Relaxed structures: amorphous SiO2/HfO2 with an oxide layer of 50% Nb and 50% Pm

Each slab has the added oxide between SiO2 below and HfO2 above. Learned potentials melted, quenched and relaxed it. DFT then relaxed only its middle, for up to 12 steps.

A slab (Hf24Nb4O112Pm4Si24), relaxed in r2SCAN:
168
Lattice="10.5 0 0 0 10.5 0 0 0 30" pbc="T T F"
O 9.397 2.346 5.416
O 0.727 4.237 5.449
O 8.346 4.826 5.423
Si 9.644 3.925 5.818
O 1.41 1.772 5.886
O 10.32 10.194 5.907
O 6.551 6.678 6.029
O 3.377 3.662 6.093
Si 10.37 1.303 6.202
Si 1.814 3.294 6.296
O 2.364 9.515 6.411
Si 7.235 5.285 6.539
O 4.699 8.564 6.635
O 6.019 4.172 6.684
Si 0.819 9.331 6.862
O 4.219 6.012 6.954
Si 5.361 7.169 7.021
Si 4.443 4.417 7.077
O 0.429 7.787 7.19
O 9.6 4.135 7.405
Si 3.451 9.07 7.539
O 9.992 1.498 7.783
O 1.483 3.366 7.894
O 7.773 5.666 8.049
O 2.749 7.837 8.377
O 0.869 9.965 8.362
Si 0.24 4.218 8.523
Si 1.226 7.245 8.538
O 5.928 7.349 8.549
O 4.053 10.207 8.542
O 4.112 3.984 8.602
O 0.948 5.666 8.635
Si 10.428 0.563 9.037
Si 7.23 6.676 9.212
O 6.563 9.832 9.506
Si 5.095 10.421 9.746
O 9.133 10.361 9.676
O 8.202 7.853 9.751
O 5.27 1.544 9.901
O 10.144 3.881 9.986
O 0.8 7.713 10.022
O 0.75 1.379 10.114
Si 3.754 4.19 10.116
Si 7.965 9.409 10.226
O 6.713 5.829 10.497
O 2.662 3.157 10.556
O 3.959 5.731 10.589
O 5.143 3.824 11.087
Si 1.645 2.064 11.243
O 4.484 9.872 11.159
Si 5.721 2.273 11.256
Si 5.409 5.545 11.385
O 7.263 2.386 11.495
Si 10.358 4.196 11.605
Si 0.963 7.231 11.587
O 0.583 5.612 11.709
O 7.784 9.643 11.813
O 2.451 0.891 11.947
O 0.787 2.997 12.206
O 2.36 7.566 12.258
O 10.167 7.958 12.261
Si 3.861 0.275 12.376
O 4.868 1.621 12.465
O 9 3.973 12.458
Si 8.064 2.72 12.924
O 5.46 5.996 12.875
O 8.811 1.277 13.123
Si 8.102 10.313 13.277
Si 9.569 7.725 13.74
Pm 4.05 7.726 13.822
O 3.964 10.133 13.811
O 8.491 6.589 13.926
O 6.989 3.159 14.043
O 6.808 0.012 14.19
O 8.925 9.203 14.161
O 0.774 0.361 14.326
O 0.336 7.477 14.74
Pm 5.252 1.523 14.941
O 3.31 5.967 14.937
Pm 6.857 5.596 15.014
O 5.931 7.626 15.19
O 3.99 3.321 15.504
O 9.799 2.503 15.594
Nb 0.249 0.708 15.925
Pm 7.203 9.214 16.21
O 1.391 4.231 16.337
Nb 3.318 4.792 16.296
Nb 0.435 7.762 16.603
O 1.066 9.447 16.686
O 8.997 0.211 16.807
O 5.58 0.404 16.771
Nb 10.187 3.729 16.885
O 8.718 4.928 16.867
O 5.231 5.398 16.878
O 9.029 7.591 16.934
O 1.592 1.499 16.986
O 1.811 6.61 17.067
O 9.988 2.529 18.416
O 3.317 4.761 18.469
O 7.121 9.805 18.536
O 6.98 7.016 18.64
O 3.61 9.993 18.581
O 3.734 2.039 18.684
O 7.052 1.977 18.686
O 0.136 4.987 18.677
Hf 8.92 6.283 18.687
Hf 2.046 0.738 18.821
Hf 5.347 0.657 18.767
Hf 8.729 0.672 18.826
Hf 5.172 6.062 18.769
O 3.598 7.287 18.822
O 0.182 7.544 18.777
O 0.132 10.479 18.963
Hf 1.836 6.123 19.126
O 8.509 4.585 19.897
O 5.426 4.479 19.963
Hf 3.558 3.386 20.125
Hf 7.054 3.223 20.243
Hf 10.477 3.503 20.184
Hf 7.065 8.543 20.194
Hf 3.644 8.725 20.243
Hf 0.118 8.915 20.303
O 1.707 2.094 20.402
O 5.401 9.805 20.371
O 8.74 9.808 20.425
O 1.814 4.573 20.501
O 1.947 9.85 20.486
O 8.826 7.264 20.567
O 5.299 2.034 20.683
O 8.861 2.071 20.663
O 1.82 7.348 20.731
O 5.356 7.26 20.675
O 0.063 3.188 22.312
O 3.569 3.184 22.31
O 7.069 3.186 22.311
O 0.061 8.439 22.325
O 3.568 8.436 22.322
O 7.069 8.438 22.324
O 0.069 0.66 22.511
O 3.57 0.657 22.508
O 7.071 0.658 22.511
O 0.071 5.913 22.518
O 3.571 5.911 22.514
O 7.072 5.911 22.516
Hf 1.82 1.773 22.793
Hf 5.322 1.772 22.794
Hf 8.819 1.776 22.796
Hf 1.82 7.025 22.808
Hf 5.322 7.024 22.807
Hf 8.82 7.029 22.811
Hf 0.07 4.437 23.899
Hf 3.571 4.435 23.896
Hf 7.071 4.435 23.899
Hf 0.069 9.692 23.906
Hf 3.57 9.691 23.903
Hf 7.07 9.69 23.905
O 1.821 0.338 24.324
O 5.319 0.338 24.325
O 8.82 0.339 24.327
O 1.819 3.143 24.264
O 5.32 3.142 24.265
O 8.819 3.143 24.271
O 1.824 5.583 24.33
O 5.321 5.582 24.329
O 8.822 5.584 24.331
O 1.817 8.396 24.278
O 5.319 8.395 24.279
O 8.817 8.396 24.286

A slab (Hf24Nb4O112Pm4Si24), relaxed in r2SCAN:
168
Lattice="10.5 0 0 0 10.5 0 0 0 30" pbc="T T F"
O 9.19 0.723 5.408
O 6.332 1.3 5.388
O 3.861 0.31 5.551
O 1.359 10.039 5.634
O 3.289 8.157 5.815
O 3.444 5.372 5.967
Si 7.74 1.018 6.162
Si 4.929 1.329 6.241
Si 2.856 9.693 6.197
Si 10.483 0.13 6.279
O 4.402 2.863 6.322
Si 3.821 6.833 6.594
O 5.456 6.79 6.611
Si 3.469 4.04 6.917
O 7.414 4.981 6.881
O 7.447 10.14 6.944
O 1.947 3.514 6.967
O 8.003 7.577 6.977
O 0.426 1.409 7.15
O 7.867 2.301 7.149
O 9.841 3.925 7.115
O 9.927 9.384 7.153
Si 6.879 6.454 7.306
Si 0.567 2.962 7.541
Si 8.284 3.799 7.576
Si 8.409 9.022 7.582
O 5.157 0.792 7.775
O 3.045 9.826 7.827
O 3.082 6.84 8.072
O 3.98 4.497 8.422
O 5.314 8.679 8.595
Si 4.472 10.071 8.601
O 6.716 6.516 8.925
O 0.556 2.949 9.159
O 8.104 3.951 9.168
O 8.279 9.181 9.174
Si 3.4 5.794 9.28
Si 5.777 7.552 9.699
Si 9.556 3.388 9.965
O 4.056 10.421 10.138
O 4.473 6.737 10.194
O 2.24 5.418 10.264
O 9.164 2.008 10.693
Si 8.224 8.64 10.711
O 3.222 2.494 10.867
O 6.634 8.209 10.918
O 9.852 4.627 10.997
O 9.178 7.338 11.065
Si 4.12 1.237 11.162
O 5.714 1.531 11.342
O 8.623 9.96 11.515
Si 9.046 0.967 11.944
Si 9.418 5.944 11.911
Pm 2.291 4.144 12.129
Pm 3.053 8.569 12.108
O 6.376 3.719 12.523
O 3.709 0.446 12.567
O 10.44 0.957 12.728
Si 6.391 2.111 12.698
O 8.04 5.709 12.724
O 3.416 6.305 12.661
O 7.879 1.55 12.896
O 0.23 5.971 12.914
O 1.333 9.281 13.077
Si 6.952 4.825 13.549
O 3.17 2.764 13.744
Si 0.332 10.292 13.863
Si 3.908 1.378 13.982
O 5.56 1.64 14.018
O 5.685 5.608 14.206
O 3.849 8.274 14.17
O 9.478 9.474 14.219
Nb 3.909 6.332 14.499
Si 0.501 5.807 14.576
O 7.681 4.073 14.764
O 2.11 5.586 14.766
O 10.281 4.398 14.928
O 7.469 7.62 15.141
O 3.665 0.338 15.172
O 0.863 0.538 15.177
O 10.44 7.072 15.34
Si 8.981 3.825 15.737
Nb 8.989 8.334 15.747
O 9.105 2.242 16.04
Nb 3.848 9.122 16.074
O 4.376 7.1 16.175
O 8.899 10.085 16.818
Pm 7.078 0.958 16.916
Hf 0.305 1.362 16.94
Pm 6.74 6.145 16.935
O 2.295 9.074 16.938
O 5.399 9.639 16.961
O 8.635 4.626 17.065
O 5.502 4.17 17.239
O 1.594 2.756 17.254
O 8.699 7.633 17.487
O 0.374 10.468 18.523
O 10.04 2.322 18.694
O 7.146 2.363 18.676
O 6.454 7.495 18.703
O 3.553 5.108 18.763
O 7.151 10.194 18.839
O 3.772 2.63 18.903
O 0.173 4.939 18.863
O 3.639 7.896 18.913
Hf 9.101 9.156 18.903
O 3.675 10.409 18.875
Hf 1.938 3.877 18.953
Nb 5.202 3.993 19.05
O 7.057 4.972 19.044
O 0.295 7.955 18.97
Hf 8.857 3.98 19.144
Hf 1.995 9.174 19.165
Hf 5.326 9.16 19.216
Hf 7.178 1.235 20.389
Hf 0.122 1.289 20.362
Hf 3.677 1.271 20.378
Hf 0.169 6.467 20.351
Hf 3.563 6.528 20.389
Hf 7.058 6.532 20.405
O 8.998 0.122 20.451
O 1.855 0.165 20.602
O 1.776 2.711 20.637
O 1.881 5.411 20.599
O 5.252 5.374 20.562
O 8.9 5.451 20.599
O 8.686 7.977 20.593
O 5.423 0.164 20.656
O 5.481 2.705 20.753
O 8.81 2.705 20.841
O 1.932 7.957 20.859
O 5.375 7.955 20.897
O 0.113 1.58 22.476
O 3.609 1.581 22.478
O 7.112 1.58 22.477
O 0.113 6.831 22.481
O 3.61 6.83 22.481
O 7.109 6.832 22.481
O 0.11 4.102 22.669
O 3.611 4.103 22.674
O 7.111 4.103 22.672
O 0.111 9.352 22.672
O 3.614 9.355 22.671
O 7.11 9.352 22.675
Hf 1.86 2.984 22.962
Hf 5.361 2.985 22.962
Hf 8.861 2.984 22.962
Hf 1.862 8.235 22.965
Hf 5.36 8.233 22.968
Hf 8.861 8.234 22.966
Hf 0.112 0.319 24.058
Hf 3.612 0.319 24.059
Hf 7.112 0.318 24.06
Hf 0.111 5.568 24.06
Hf 3.61 5.568 24.063
Hf 7.111 5.568 24.061
O 1.86 1.608 24.434
O 5.362 1.603 24.429
O 8.861 1.604 24.43
O 1.861 6.859 24.437
O 5.358 6.854 24.437
O 8.861 6.855 24.435
O 1.858 4.417 24.488
O 5.362 4.413 24.491
O 8.861 4.415 24.489
O 1.862 9.668 24.487
O 5.36 9.662 24.496
O 8.862 9.665 24.492

A slab (Hf24Nb4O112Pm4Si24), relaxed in r2SCAN:
168
Lattice="10.5 0 0 0 10.5 0 0 0 29" pbc="T T F"
O 3.067 4.83 5.019
O 5.625 4.54 5.139
O 4.667 7.1 5.087
O 2.52 8.545 5.214
O 5.421 1.825 5.4
O 1.335 2.779 5.429
Si 4.436 5.567 5.533
O 0.04 7.7 5.549
O 4.965 9.688 5.532
O 0.708 10.421 5.472
O 9.241 5.176 5.66
Si 4.02 8.399 5.823
O 3.071 0.876 5.92
O 7.597 3.036 5.898
Si 1.106 8.886 5.932
Si 1.522 1.25 6.035
Si 5.995 3.208 6.004
Si 2.011 4.146 6.061
Si 4.64 0.647 6.166
Si 10.241 6.297 6.327
O 1.077 5.396 6.515
Si 8.636 4.002 6.629
O 4.352 5.691 7.154
O 9.753 3.099 7.37
O 2.792 3.655 7.414
O 5.402 3.393 7.528
O 3.855 8.33 7.453
O 1.115 1.322 7.579
O 1.316 8.785 7.558
O 5.012 0.699 7.75
O 9.558 6.74 7.746
O 7.817 4.798 7.785
Si 4.153 4.334 8.013
Si 10.461 2.067 8.388
Si 2.661 8.774 8.476
Si 8.626 5.834 8.715
O 9.696 0.895 9.237
O 3.084 10.143 9.211
Si 4.359 0.685 9.253
O 7.49 6.663 9.515
O 2.417 7.524 9.513
O 0.569 3.018 9.553
O 4.291 4.431 9.583
O 9.657 5.295 9.815
O 3.811 2.025 10.048
O 5.503 0.015 10.182
O 2.115 4.824 10.387
Si 2.174 6.414 10.638
Si 3.353 3.589 10.712
Si 10.072 0.454 10.79
Si 7.177 6.869 11.086
O 0.929 10.169 11.104
Si 0.562 3.098 11.171
Si 9.928 5.749 11.341
O 6.539 8.323 11.255
O 8.759 10.222 11.395
O 0.761 6.734 11.481
Si 5.607 9.626 11.531
O 6.05 5.856 11.637
O 10.188 1.84 11.671
O 2.107 2.765 11.656
O 3.349 6.62 11.768
O 8.597 6.516 11.868
O 10.351 4.328 11.99
O 4.166 4.126 12.067
O 4.186 9.388 12.213
Si 4.607 5.663 12.304
Pm 2.531 0.436 12.489
O 6.451 10.433 12.661
Si 8.049 10.327 12.829
O 8.382 8.927 13.634
O 8.428 1.126 13.726
O 4.593 6.264 13.823
Pm 1.977 7.052 13.89
O 4.388 1.199 14.28
O 2.576 9.387 14.257
O 1.28 5.147 14.419
O 1.193 1.046 14.524
O 0.293 8.615 14.825
O 4.399 3.955 15.136
Pm 4.718 9.503 15.21
Pm 1.104 3.274 15.335
O 6.959 4.936 15.26
Si 4.484 2.361 15.38
Nb 5.42 5.612 15.539
Nb 8.694 8.823 15.493
Hf 7.969 1.356 15.585
Nb 1.246 10.019 15.613
O 7.043 10.063 15.638
O 6.048 7.54 15.971
O 9.595 10.444 16.043
O 6.02 2.115 16.119
O 3.022 7.009 16.092
O 9.239 7.203 16.12
O 9.439 2.672 16.209
O 3.088 2.144 16.253
O 2.838 9.547 16.708
O 5.186 5.661 17.561
O 0.772 8.735 17.609
Nb 2.535 7.671 17.712
O 8.063 8.759 17.718
O 1.036 0.858 17.79
O 1.153 3.415 17.756
O 7.983 1.198 17.897
O 0.985 6.274 17.884
O 4.54 0.643 18.017
O 8.011 6.146 18.029
Hf 6.348 7.42 18.027
Hf 9.931 2.131 18.068
O 4.48 3.236 18.121
Hf 9.709 7.377 18.14
O 4.443 8.202 18.115
Hf 6.061 1.997 18.245
Hf 2.789 2.151 18.287
O 6.566 3.608 19.343
O 9.661 3.704 19.266
Hf 4.549 4.846 19.345
Hf 1.102 4.853 19.323
Hf 0.944 10.006 19.393
Hf 8.014 10.07 19.37
Hf 8.035 4.899 19.522
O 2.917 6.176 19.486
O 2.562 8.84 19.544
O 6.333 8.903 19.541
Hf 4.425 9.785 19.468
O 9.72 8.881 19.629
O 2.716 3.667 19.734
O 9.785 0.93 19.817
O 2.718 0.854 19.888
O 6.309 0.88 19.92
O 6.203 6.169 19.893
O 9.835 6.161 19.894
O 1.027 5.022 21.527
O 4.524 5.02 21.529
O 8.024 5.021 21.527
O 1.026 10.272 21.526
O 4.524 10.271 21.527
O 8.026 10.271 21.524
O 1.027 2.299 21.72
O 4.526 2.298 21.721
O 8.025 2.298 21.72
O 1.027 7.549 21.721
O 4.526 7.547 21.724
O 8.027 7.548 21.72
Hf 2.775 1.185 22.011
Hf 6.275 1.185 22.009
Hf 9.776 1.186 22.009
Hf 2.775 6.434 22.013
Hf 6.276 6.434 22.012
Hf 9.777 6.435 22.011
Hf 1.027 3.77 23.11
Hf 4.526 3.77 23.111
Hf 8.026 3.77 23.11
Hf 1.026 9.022 23.11
Hf 4.527 9.02 23.111
Hf 8.027 9.021 23.108
O 2.777 2.623 23.535
O 6.276 2.625 23.535
O 9.775 2.623 23.534
O 2.773 5.065 23.487
O 6.276 5.066 23.486
O 9.776 5.064 23.483
O 2.776 7.874 23.536
O 6.277 7.876 23.534
O 9.776 7.874 23.535
O 2.774 10.316 23.484
O 6.277 10.316 23.483
O 9.774 10.315 23.481

A slab (Hf24Nb4O112Pm4Si24), relaxed in r2SCAN:
168
Lattice="10.5 0 0 0 10.5 0 0 0 30" pbc="T T F"
O 4.816 9.271 5.472
O 5.303 1.534 5.598
O 2.946 6.941 5.695
O 7.318 10.379 5.683
O 1.127 8.597 5.786
O 5.71 4.229 5.899
Si 5.718 0.02 6.046
O 1.994 0.681 6.115
O 5.503 6.865 6.18
Si 4.252 7.87 6.188
O 0.053 6.23 6.262
O 3.381 3.003 6.446
O 7.854 5.862 6.398
Si 1.434 7.113 6.381
O 9.991 10.393 6.389
Si 5.011 2.874 6.48
O 0.699 2.908 6.556
Si 1.025 9.971 6.614
Si 8.499 0.38 6.695
O 8.59 2.023 6.673
Si 6.28 5.552 6.686
Si 2.096 2.129 6.871
Si 9.253 5.872 7.23
Si 9.8 2.844 7.403
O 5.594 0.103 7.669
O 3.852 8.416 7.655
O 9.397 4.352 7.769
O 5.571 2.79 8.025
O 1.685 7.072 8
O 1.512 9.627 8.144
O 8.112 10.235 8.138
O 6.005 5.307 8.287
O 2.183 1.842 8.476
O 9.069 6.907 8.493
Si 2.499 8.381 8.536
O 10.091 1.973 8.739
Si 6.66 10.375 8.851
Si 5.738 3.947 9.164
Si 0.982 2.151 9.595
O 6.487 9.02 9.764
O 6.694 1.059 9.912
O 7.097 3.578 9.943
O 4.352 3.839 9.951
Si 9.121 6.734 10.095
O 2.85 8.595 10.104
O 1.029 3.696 10.205
O 0.148 6.296 10.437
Si 7.349 2.225 10.831
O 8.044 5.771 10.844
O 8.825 8.175 10.836
O 0.85 1.13 10.866
Si 1.153 5.116 11.009
O 2.725 5.56 10.957
Si 7.255 8.69 11.148
O 8.904 1.95 11.16
Si 3.972 4.56 11.345
Si 2.834 9.254 11.582
O 5.343 5.362 11.666
Si 6.821 5.914 11.95
Si 10.158 1.4 12.032
O 6.54 7.509 11.971
O 3.853 10.334 12.026
O 6.542 2.427 12.162
O 7.317 9.917 12.176
O 3.541 3.532 12.495
O 1.791 8.547 12.512
O 0.745 5.22 12.572
O 9.72 0.016 12.822
O 0.197 2.404 13.113
Pm 10.478 7.415 13.156
O 7.375 5.304 13.339
Pm 4.972 1.695 13.367
Si 8.323 9.949 13.477
Pm 1.689 3.689 13.995
O 8.682 8.504 14.098
O 7.478 0.383 14.515
O 2.874 1.808 14.54
O 5.719 3.481 14.674
Si 6.64 4.76 14.72
O 5.768 6.145 15.167
O 10.444 6.568 15.23
O 2.971 5.292 15.528
O 2.801 9.699 15.677
O 5.046 0.77 15.803
O 7.806 4.684 15.872
Nb 3.141 1.033 16.14
O 0.665 3.748 16.17
Nb 4.271 6.513 16.265
Nb 6.912 0.407 16.385
O 2.312 7.394 16.53
Hf 1.085 5.673 16.61
Pm 8.527 7.18 16.59
O 1.191 0.676 16.685
O 7.81 1.922 16.836
O 7.689 9.345 16.844
O 4.808 8.244 16.905
Nb 1.914 9.1 17.267
O 2.847 2.591 17.385
Hf 0.528 2.316 17.602
O 0.113 8.809 17.56
Hf 7.644 3.774 17.718
O 4.78 5.613 17.791
O 10.082 5.992 17.861
O 3.088 0.017 18.191
O 7.335 5.733 18.162
O 5.942 0.342 18.329
O 5.76 3.276 18.439
O 2.261 5.294 18.393
O 9.773 0.746 18.489
O 9.443 3.374 18.545
Hf 3.806 3.925 18.611
Hf 4.763 9.165 18.711
O 2.879 8.186 18.924
O 8.546 7.776 19.241
Hf 9.754 9.315 19.436
O 1.146 2.321 19.528
O 5.724 7.879 19.746
Hf 6.125 6.029 19.785
Hf 9.55 6.119 19.812
Hf 5.843 1.583 19.908
Hf 2.518 0.948 20.008
O 3.97 2.44 20.019
Hf 2.199 6.546 20.012
O 0.502 7.651 20.049
Hf 9.349 1.793 20.099
O 7.553 2.531 20.052
O 4.245 5.231 20.322
O 4.387 10.402 20.442
O 8.263 10.447 20.411
O 0.782 5.157 20.511
O 7.847 5.215 20.538
O 0.862 10.318 20.458
O 2.594 1.108 22.081
O 6.089 1.105 22.082
O 9.594 1.104 22.087
O 2.596 6.358 22.088
O 6.091 6.354 22.091
O 9.591 6.354 22.091
O 2.588 3.831 22.283
O 6.09 3.83 22.282
O 9.594 3.827 22.282
O 2.59 9.082 22.286
O 6.092 9.077 22.281
O 9.591 9.078 22.278
Hf 0.841 4.943 22.576
Hf 4.34 4.944 22.576
Hf 7.843 4.944 22.573
Hf 0.84 10.194 22.568
Hf 4.343 10.192 22.569
Hf 7.841 10.193 22.568
Hf 2.591 2.355 23.668
Hf 6.089 2.357 23.666
Hf 9.592 2.358 23.669
Hf 2.591 7.608 23.673
Hf 6.092 7.606 23.673
Hf 9.592 7.61 23.67
O 0.849 1.062 24.041
O 4.343 1.062 24.04
O 7.834 1.065 24.038
O 0.847 6.315 24.045
O 7.843 6.314 24.046
O 0.839 3.502 24.101
O 4.337 3.502 24.097
O 7.843 3.504 24.093
O 4.341 6.311 24.05
O 0.837 8.755 24.095
O 4.343 8.752 24.094
O 7.842 8.755 24.094

A slab (Hf24Nb4O112Pm4Si24), relaxed in r2SCAN:
168
Lattice="10.5 0 0 0 10.5 0 0 0 30" pbc="T T F"
O 3.835 1.949 5.493
O 5.42 7.312 5.491
O 4.566 9.791 5.575
O 4.214 4.76 5.739
O 7.179 9.641 5.653
O 2.009 0.063 5.926
O 2.869 7.014 6.03
O 0.617 8.298 5.983
O 9.753 10.49 5.984
Si 3.579 0.453 6.136
O 0.619 5.64 6.119
Si 5.799 8.831 6.058
Si 4.319 6.324 6.235
O 7.817 1.751 6.342
Si 3.627 3.347 6.338
Si 8.202 0.136 6.465
O 2.006 3.444 6.516
Si 0.658 9.84 6.481
O 9.778 3.491 6.627
Si 1.352 7.005 6.579
Si 0.667 4.243 6.949
Si 8.435 2.931 7.327
O 3.978 0.544 7.714
O 4.425 3.103 7.734
O 5.976 8.555 7.651
O 7.401 4.099 7.849
O 4.625 6.351 7.837
O 0.725 9.852 8.09
O 8.092 10.269 8.059
O 1.272 7.04 8.212
O 0.771 4.534 8.547
O 9.245 5.982 8.537
Si 4.677 1.736 8.572
O 8.822 2.155 8.693
Si 5.634 7.336 8.664
O 6.238 1.427 8.896
Si 7.902 5.189 8.993
Si 0.295 6.015 9.009
Si 7.788 0.97 9.108
O 6.863 6.361 9.113
Si 1.461 9.941 9.548
O 2.995 9.41 9.85
O 1.452 0.994 9.93
O 3.881 1.976 9.934
O 4.947 7.74 10.047
O 8.053 4.493 10.444
O 0.394 6.481 10.535
O 0.511 9.138 10.555
O 7.814 0.527 10.693
Si 2.526 1.854 10.799
O 1.718 3.282 10.921
Si 4.051 8.766 10.919
Si 10.42 7.847 11.292
O 8.82 8.026 11.261
O 5.235 9.614 11.668
Si 7.302 1.491 12.026
Si 8.484 4.177 11.976
O 5.861 2.129 12.065
O 10.052 4.567 12.126
O 3.172 8.062 12.113
Hf 7.354 9.005 12.143
O 2.921 1.242 12.212
O 8.48 2.571 12.209
Si 1.045 3.986 12.181
O 2.062 5.172 12.62
O 0.6 7.776 12.771
O 6.484 7.442 12.928
O 7.245 0.269 13.111
O 7.536 4.925 13.067
Si 2.081 8.142 13.318
Pm 4.722 0.714 13.394
O 1.038 2.899 13.406
O 4.552 5.321 13.567
O 8.664 8.792 13.806
Si 2.98 5.447 13.891
Nb 6.271 6.021 14.098
O 2.126 9.496 14.147
O 2.486 6.923 14.442
Si 1.974 2.74 14.668
O 3.209 1.758 14.974
O 2.7 4.21 14.98
O 5.325 7.254 15.245
O 5.878 1.699 15.479
O 7.906 6.657 15.505
Nb 8.691 8.349 15.522
O 6.182 4.807 15.78
O 0.962 2.247 15.871
O 4.453 9.792 15.897
O 0.592 5.512 16.081
Pm 2.119 10.43 16.112
O 0.078 8.419 16.171
O 8.833 4.18 16.282
O 7.466 9.479 16.274
Pm 4.661 3.277 16.404
Hf 5.876 0.294 16.83
Nb 1.335 7.022 16.793
Hf 0.163 3.717 16.927
Hf 4.618 7.71 16.955
O 3.169 6.096 17.12
Nb 7.544 5.146 17.161
O 2.693 8.534 17.265
O 4.706 1.691 17.99
O 5.95 6.536 18.026
O 6.989 3.654 18.223
O 8.592 6.242 18.313
O 5.172 9.241 18.332
O 9.724 2.827 18.41
O 1.642 3.856 18.363
O 7.287 0.474 18.488
O 0.973 6.746 18.548
O 1.306 10.283 18.586
Hf 2.63 5.551 19.17
Hf 7.952 2.134 19.262
Hf 2.935 9.261 19.282
O 4.42 4.729 19.645
O 3.693 7.317 19.603
Hf 5.576 6.462 20.015
Hf 6.026 10.096 20.014
Hf 0.453 3.145 20.142
O 9.438 8.477 20.141
O 4.109 0.106 20.168
Hf 0.068 10.037 20.218
Pm 4.119 2.473 20.305
Hf 8.947 6.462 20.286
O 9.527 1.365 20.351
O 9.758 4.73 20.379
O 7.146 5.398 20.626
O 6.619 8.269 20.592
O 6.567 1.54 20.663
O 1.84 1.7 20.67
O 1.846 4.679 20.739
O 1.671 8.781 20.696
O 0.327 3.183 22.314
O 5.573 3.199 22.313
O 0.331 6.686 22.315
O 5.576 6.689 22.313
O 0.324 10.192 22.308
O 5.575 10.186 22.306
O 2.852 3.193 22.512
O 8.101 3.192 22.508
O 2.854 6.69 22.509
O 8.106 6.687 22.502
O 2.852 10.191 22.501
O 8.098 10.188 22.512
Hf 1.736 1.44 22.795
Hf 6.989 1.441 22.794
Hf 1.739 4.941 22.8
Hf 6.985 4.941 22.798
Hf 1.739 8.441 22.792
Hf 6.988 8.436 22.794
Hf 4.322 3.192 23.899
Hf 9.573 3.188 23.896
Hf 4.324 6.691 23.898
Hf 9.572 6.686 23.895
Hf 4.322 10.19 23.889
Hf 9.575 10.187 23.894
O 0.366 1.436 24.268
O 3.175 1.439 24.32
O 5.615 1.442 24.261
O 8.426 1.441 24.322
O 0.365 4.936 24.27
O 3.175 4.944 24.329
O 5.616 4.944 24.273
O 8.424 4.941 24.324
O 0.366 8.443 24.262
O 3.175 8.444 24.319
O 5.616 8.441 24.265
O 8.426 8.434 24.322
